Relaxed structures: Hf2CN4

In Hf2CN4, one Hf atom in 8 was replaced by Zr, Sn or Bi. All runs used one cell of 28 atoms, in which the atoms and the lattice relaxed.

Hf2CN4 (P-3m1), relaxed in r2SCAN (our DFT code):
{"group": "P-3m1", "cell": {"a": 3.515, "c": 8.04}, "sites": [["C", "1a", 0, 0, 0], ["Hf", "2d", "1/3", "2/3", 0.3358], ["N", "2c", 0, 0, 0.1525], ["N", "2d", "1/3", "2/3", 0.6057]]}

Hf2CN4 (P-3m1), relaxed in SG4 (VASP):
{"group": "P-3m1", "cell": {"a": 3.493, "c": 7.972}, "sites": [["C", "1a", 0, 0, 0], ["Hf", "2d", "1/3", "2/3", 0.6639], ["N", "2c", 0, 0, 0.1543], ["N", "2d", "1/3", "2/3", 0.3946]]}

Zr substituting for Hf in Hf2CN4 (P-3m1), 1 in 8, relaxed in r2SCAN (our DFT code):
{"group": "P3m1", "cell": {"a": 7.039, "c": 8.041}, "sites": [["C", "1b", "1/3", "2/3", 0.9999], ["C", "3d", 0.3362, 0.1681, 0.9999], ["Hf", "1c", "2/3", "1/3", 0.6643], ["Hf", "3d", 0.1668, 0.3336, 0.6641], ["Hf", "3d", 0.5003, 0.0006, 0.3359], ["N", "1a", 0, 0, 0.6069], ["N", "1b", "1/3", "2/3", 0.1523], ["N", "1b", "1/3", "2/3", 0.8474], ["N", "1c", "2/3", "1/3", 0.3955], ["N", "3d", 0.0001, 0.5, 0.6058], ["N", "3d", 0.1672, 0.3344, 0.3944], ["N", "3d", 0.3342, 0.1671, 0.8475], ["N", "3d", 0.3382, 0.1691, 0.1523], ["Zr", "1a", 0, 0, 0.3345]]}

Zr substituting for Hf in Hf2CN4 (P-3m1), 1 in 8, relaxed in PBEsol (our DFT code):
{"group": "P3m1", "cell": {"a": 7.013, "c": 7.995}, "sites": [["C", "1b", "1/3", "2/3", 0.9999], ["C", "3d", 0.336, 0.168, 0.9999], ["Hf", "1c", "2/3", "1/3", 0.6644], ["Hf", "3d", 0.1667, 0.3335, 0.6641], ["Hf", "3d", 0.5003, 0.0006, 0.3357], ["N", "1a", 0, 0, 0.6066], ["N", "1b", "1/3", "2/3", 0.154], ["N", "1b", "1/3", "2/3", 0.8458], ["N", "1c", "2/3", "1/3", 0.3956], ["N", "3d", 0.0001, 0.5, 0.6057], ["N", "3d", 0.1671, 0.3341, 0.3944], ["N", "3d", 0.334, 0.167, 0.8458], ["N", "3d", 0.3381, 0.1691, 0.154], ["Zr", "1a", 0, 0, 0.3348]]}

Zr substituting for Hf in Hf2CN4 (P-3m1), 1 in 8, relaxed in HSE06 (our DFT code):
{"group": "P3m1", "cell": {"a": 7.047, "c": 8.023}, "sites": [["C", "1b", "1/3", "2/3", 0], ["C", "3d", 0.3358, 0.1679, 0.9999], ["Hf", "1c", "2/3", "1/3", 0.664], ["Hf", "3d", 0.1667, 0.3335, 0.6636], ["Hf", "3d", 0.5003, 0.0005, 0.3361], ["N", "1a", 0, 0, 0.6066], ["N", "1b", "1/3", "2/3", 0.1522], ["N", "1b", "1/3", "2/3", 0.8478], ["N", "1c", "2/3", "1/3", 0.3953], ["N", "3d", 0.0001, 0.5001, 0.6058], ["N", "3d", 0.1668, 0.3337, 0.3942], ["N", "3d", 0.334, 0.167, 0.8477], ["N", "3d", 0.3377, 0.1688, 0.1521], ["Zr", "1a", 0, 0, 0.3358]]}

Sn substituting for Hf in Hf2CN4 (P-3m1), 1 in 8, relaxed in r2SCAN (our DFT code):
{"group": "P3m1", "cell": {"a": 7.026, "c": 8.105}, "sites": [["C", "1b", "1/3", "2/3", 0.0013], ["C", "3d", 0.3531, 0.1766, 0.998], ["Hf", "1c", "2/3", "1/3", 0.665], ["Hf", "3d", 0.1671, 0.3342, 0.6684], ["Hf", "3d", 0.5022, 0.0044, 0.3336], ["N", "1a", 0, 0, 0.621], ["N", "1b", "1/3", "2/3", 0.1522], ["N", "1b", "1/3", "2/3", 0.8496], ["N", "1c", "2/3", "1/3", 0.3994], ["N", "3d", 0.0038, 0.5019, 0.6028], ["N", "3d", 0.1644, 0.3288, 0.3909], ["N", "3d", 0.3437, 0.1719, 0.8464], ["N", "3d", 0.362, 0.181, 0.1485], ["Sn", "1a", 0, 0, 0.3456]]}

Sn substituting for Hf in Hf2CN4 (P-3m1), 1 in 8, relaxed in PBEsol (our DFT code):
{"group": "P3m1", "cell": {"a": 7.006, "c": 8.059}, "sites": [["C", "1b", "1/3", "2/3", 0.0015], ["C", "3d", 0.3536, 0.1768, 0.998], ["Hf", "1c", "2/3", "1/3", 0.6649], ["Hf", "3d", 0.167, 0.3339, 0.6681], ["Hf", "3d", 0.5021, 0.0043, 0.334], ["N", "1a", 0, 0, 0.6219], ["N", "1b", "1/3", "2/3", 0.1541], ["N", "1b", "1/3", "2/3", 0.8481], ["N", "1c", "2/3", "1/3", 0.3992], ["N", "3d", 0.0035, 0.5017, 0.6027], ["N", "3d", 0.1645, 0.3289, 0.3916], ["N", "3d", 0.3443, 0.1722, 0.845], ["N", "3d", 0.3617, 0.1809, 0.1503], ["Sn", "1a", 0, 0, 0.3416]]}

Sn substituting for Hf in Hf2CN4 (P-3m1), 1 in 8, relaxed in SG4 (VASP):
{"group": "P3m1", "cell": {"a": 6.988, "c": 8.036}, "sites": [["C", "1b", "1/3", "2/3", 0.0013], ["C", "3d", 0.3538, 0.1769, 0.9979], ["Hf", "1c", "2/3", "1/3", 0.6647], ["Hf", "3d", 0.167, 0.3341, 0.6677], ["Hf", "3d", 0.5022, 0.0043, 0.3344], ["N", "1a", 0, 0, 0.6226], ["N", "1b", "1/3", "2/3", 0.1541], ["N", "1b", "1/3", "2/3", 0.8477], ["N", "1c", "2/3", "1/3", 0.3994], ["N", "3d", 0.0034, 0.5017, 0.6024], ["N", "3d", 0.1646, 0.3292, 0.3919], ["N", "3d", 0.3449, 0.1724, 0.8447], ["N", "3d", 0.3615, 0.1808, 0.1505], ["Sn", "1a", 0, 0, 0.3418]]}

Sn substituting for Hf in Hf2CN4 (P-3m1), 1 in 8, relaxed in HSE06 (our DFT code):
{"group": "P3m1", "cell": {"a": 7.039, "c": 8.087}, "sites": [["C", "1b", "1/3", "2/3", 0.0013], ["C", "3d", 0.3555, 0.1777, 0.9977], ["Hf", "1c", "2/3", "1/3", 0.6654], ["Hf", "3d", 0.1675, 0.335, 0.6686], ["Hf", "3d", 0.5026, 0.0053, 0.3334], ["N", "1a", 0, 0, 0.6226], ["N", "1b", "1/3", "2/3", 0.1518], ["N", "1b", "1/3", "2/3", 0.8496], ["N", "1c", "2/3", "1/3", 0.4005], ["N", "3d", 0.0044, 0.5022, 0.6025], ["N", "3d", 0.1639, 0.3279, 0.3896], ["N", "3d", 0.3443, 0.1722, 0.8462], ["N", "3d", 0.3666, 0.1833, 0.1476], ["Sn", "1a", 0, 0, 0.3522]]}

Bi substituting for Hf in Hf2CN4 (P-3m1), 1 in 8, spin-polarized, relaxed in r2SCAN (our DFT code):
{"group": "P3m1", "cell": {"a": 7.098, "c": 8.088}, "sites": [["Bi", "1a", 0, 0, 0.322], ["C", "1b", "1/3", "2/3", 0.9989], ["C", "3d", 0.3578, 0.1789, 0.998], ["Hf", "1c", "2/3", "1/3", 0.6659], ["Hf", "3d", 0.167, 0.334, 0.6673], ["Hf", "3d", 0.5023, 0.0046, 0.3365], ["N", "1a", 0, 0, 0.6134], ["N", "1b", "1/3", "2/3", 0.1501], ["N", "1b", "1/3", "2/3", 0.8467], ["N", "1c", "2/3", "1/3", 0.4028], ["N", "3d", 0.0016, 0.5008, 0.607], ["N", "3d", 0.1715, 0.3431, 0.396], ["N", "3d", 0.3394, 0.1697, 0.8467], ["N", "3d", 0.3755, 0.1877, 0.1485]]}

Bi substituting for Hf in Hf2CN4 (P-3m1), 1 in 8, spin-polarized, relaxed in PBEsol (our DFT code) (doubtful):
{"group": "P3m1", "cell": {"a": 7.07, "c": 8.053}, "sites": [["Bi", "1a", 0, 0, 0.3153], ["C", "1b", "1/3", "2/3", 0.9994], ["C", "3d", 0.3587, 0.1793, 0.9978], ["Hf", "1c", "2/3", "1/3", 0.6658], ["Hf", "3d", 0.1668, 0.3337, 0.6668], ["Hf", "3d", 0.5019, 0.0038, 0.3374], ["N", "1a", 0, 0, 0.6158], ["N", "1b", "1/3", "2/3", 0.1521], ["N", "1b", "1/3", "2/3", 0.8458], ["N", "1c", "2/3", "1/3", 0.4024], ["N", "3d", 0.001, 0.5005, 0.6071], ["N", "3d", 0.1711, 0.3422, 0.3969], ["N", "3d", 0.3406, 0.1703, 0.8453], ["N", "3d", 0.3748, 0.1874, 0.15]]}

Bi substituting for Hf in Hf2CN4 (P-3m1), 1 in 8, spin-polarized, relaxed in HSE06 (our DFT code):
{"group": "P3m1", "cell": {"a": 7.106, "c": 8.067}, "sites": [["Bi", "1a", 0, 0, 0.3278], ["C", "1b", "1/3", "2/3", 0.999], ["C", "3d", 0.3574, 0.1787, 0.998], ["Hf", "1c", "2/3", "1/3", 0.6658], ["Hf", "3d", 0.1672, 0.3345, 0.6676], ["Hf", "3d", 0.5027, 0.0054, 0.3362], ["N", "1a", 0, 0, 0.6134], ["N", "1b", "1/3", "2/3", 0.1499], ["N", "1b", "1/3", "2/3", 0.8468], ["N", "1c", "2/3", "1/3", 0.4031], ["N", "3d", 0.0023, 0.5011, 0.6063], ["N", "3d", 0.1709, 0.3417, 0.395], ["N", "3d", 0.3393, 0.1696, 0.8467], ["N", "3d", 0.3753, 0.1876, 0.1482]]}
